Relaxed structures from a DFT study of C2H4 adsorbed on Al-terminated Al3Ti(110)

They can include metastable forms and reference structures, such as a clean host or a free molecule. Learned potentials proposed many of the starting structures, and made any amorphous part.

A slab (Al66C2H4Ti18), relaxed in rev-vdW-DF2 with the first 48 atoms held:
90
Lattice="10.842 0 0 -2.7105 12.9145 0 0 0 25" pbc="T T F"
Al 1.355 2.152 6
Al 4.066 2.152 6
Al 6.776 2.152 6
Al 9.487 2.152 6
Al -1.355 6.457 6
Al 1.355 6.457 6
Al 4.066 6.457 6
Al 6.776 6.457 6
Al -1.355 10.762 6
Al 1.355 10.762 6
Al 4.066 10.762 6
Al 6.776 10.762 6
Al 0 0 7.355
Ti 2.711 0 7.355
Al 5.421 0 7.355
Ti 8.132 0 7.355
Ti 0 4.305 7.355
Al 2.71 4.305 7.355
Ti 5.421 4.305 7.355
Al 8.132 4.305 7.355
Al 0 8.61 7.355
Ti 2.711 8.61 7.355
Al 5.421 8.61 7.355
Ti 8.131 8.61 7.355
Al 1.355 2.152 8.71
Al 4.066 2.152 8.71
Al 6.776 2.152 8.71
Al 9.487 2.152 8.71
Al -1.355 6.457 8.71
Al 1.355 6.457 8.71
Al 4.066 6.457 8.71
Al 6.776 6.457 8.71
Al -1.355 10.762 8.71
Al 1.355 10.762 8.71
Al 4.066 10.762 8.71
Al 6.776 10.762 8.71
Ti 0 0 10.066
Al 2.711 0 10.066
Ti 5.421 0 10.066
Al 8.132 0 10.066
Al 0 4.305 10.066
Ti 2.71 4.305 10.066
Al 5.421 4.305 10.066
Ti 8.132 4.305 10.066
Ti 0 8.61 10.066
Al 2.711 8.61 10.066
Ti 5.421 8.61 10.066
Al 8.131 8.61 10.066
Al 1.363 2.139 11.402
Al 4.076 2.146 11.406
Al 6.782 2.156 11.405
Al 9.491 2.15 11.403
Al 1.35 6.458 11.38
Al 4.068 6.459 11.384
Al 6.786 6.481 11.429
Al 1.344 10.749 11.409
Al -1.36 10.757 11.404
Al 4.065 10.758 11.409
Al 6.777 10.765 11.396
Al 9.476 6.47 11.525
Ti 0.052 4.27 12.745
Ti 8.131 0.014 12.785
Ti 5.434 4.31 12.773
Ti 2.695 8.607 12.769
Ti 0.006 12.906 12.779
Al 0.005 0.013 12.949
Al 2.746 4.27 12.932
Al 8.155 4.347 12.917
Al 5.38 8.632 12.898
Ti 8.093 8.615 12.859
Al 5.422 0.007 12.971
Al -0.019 8.544 13.003
Al 1.45 6.418 14.012
Al 4.048 6.451 14.026
Al -1.347 10.78 14.045
Al 6.743 10.81 14.034
Al 1.378 2.148 14.056
Al 4.085 2.155 14.065
Al 6.788 2.168 14.056
Al 9.509 2.178 14.058
Al 6.671 6.407 14.092
Al 1.35 10.762 14.058
Al 4.05 10.774 14.068
Al -1.12 6.174 14.316
H 8.107 8.496 15.056
C 7.681 7.522 15.437
C 8.834 6.696 16.013
H 6.919 7.879 16.159
H 8.477 5.806 16.558
H -1.361 7.274 16.698

A slab (Al66C2H4Ti18), relaxed in rev-vdW-DF2 with the first 48 atoms held:
90
Lattice="10.842 0 0 -2.7105 12.9145 0 0 0 25" pbc="T T F"
Al 1.355 2.152 6
Al 4.066 2.152 6
Al 6.776 2.152 6
Al 9.487 2.152 6
Al -1.355 6.457 6
Al 1.355 6.457 6
Al 4.066 6.457 6
Al 6.776 6.457 6
Al -1.355 10.762 6
Al 1.355 10.762 6
Al 4.066 10.762 6
Al 6.776 10.762 6
Al 0 0 7.355
Ti 2.711 0 7.355
Al 5.421 0 7.355
Ti 8.132 0 7.355
Ti 0 4.305 7.355
Al 2.71 4.305 7.355
Ti 5.421 4.305 7.355
Al 8.132 4.305 7.355
Al 0 8.61 7.355
Ti 2.711 8.61 7.355
Al 5.421 8.61 7.355
Ti 8.131 8.61 7.355
Al 1.355 2.152 8.71
Al 4.066 2.152 8.71
Al 6.776 2.152 8.71
Al 9.487 2.152 8.71
Al -1.355 6.457 8.71
Al 1.355 6.457 8.71
Al 4.066 6.457 8.71
Al 6.776 6.457 8.71
Al -1.355 10.762 8.71
Al 1.355 10.762 8.71
Al 4.066 10.762 8.71
Al 6.776 10.762 8.71
Ti 0 0 10.066
Al 2.711 0 10.066
Ti 5.421 0 10.066
Al 8.132 0 10.066
Al 0 4.305 10.066
Ti 2.71 4.305 10.066
Al 5.421 4.305 10.066
Ti 8.132 4.305 10.066
Ti 0 8.61 10.066
Al 2.711 8.61 10.066
Ti 5.421 8.61 10.066
Al 8.131 8.61 10.066
Al 1.353 2.15 11.401
Al 4.065 2.157 11.406
Al 6.774 2.154 11.407
Al 9.486 2.154 11.407
Al 4.065 6.457 11.375
Al 6.775 6.458 11.376
Al -1.356 10.764 11.402
Al 1.353 10.758 11.405
Al 4.061 10.768 11.408
Al 6.778 10.771 11.407
Al 1.35 6.447 11.476
Al -1.351 6.456 11.477
Ti 0 4.271 12.737
Ti 8.107 8.627 12.748
Ti 8.13 0.009 12.787
Ti 5.422 4.311 12.767
Ti 2.726 8.617 12.76
Ti 0 12.909 12.789
Al -0.004 8.538 12.934
Al 5.418 8.646 12.937
Al 0 0.004 12.969
Al 5.42 0 12.973
Al 2.707 4.334 12.954
Al 8.14 4.338 12.979
Al 4.108 6.485 14.009
Al 6.736 6.488 14.009
Al 1.359 2.168 14.055
Al 4.067 2.154 14.061
Al 6.775 2.16 14.06
Al 9.488 2.171 14.061
Al -1.359 10.737 14.053
Al 1.356 10.74 14.056
Al 4.061 10.761 14.065
Al 6.775 10.763 14.062
Al 1.467 6.52 14.268
Al 9.374 6.516 14.262
C 0.741 6.132 16.108
C -0.736 6.561 16.136
H 0.835 5.04 16.238
H -0.837 7.617 16.44
H 9.491 5.964 16.832
H 1.352 6.61 16.893
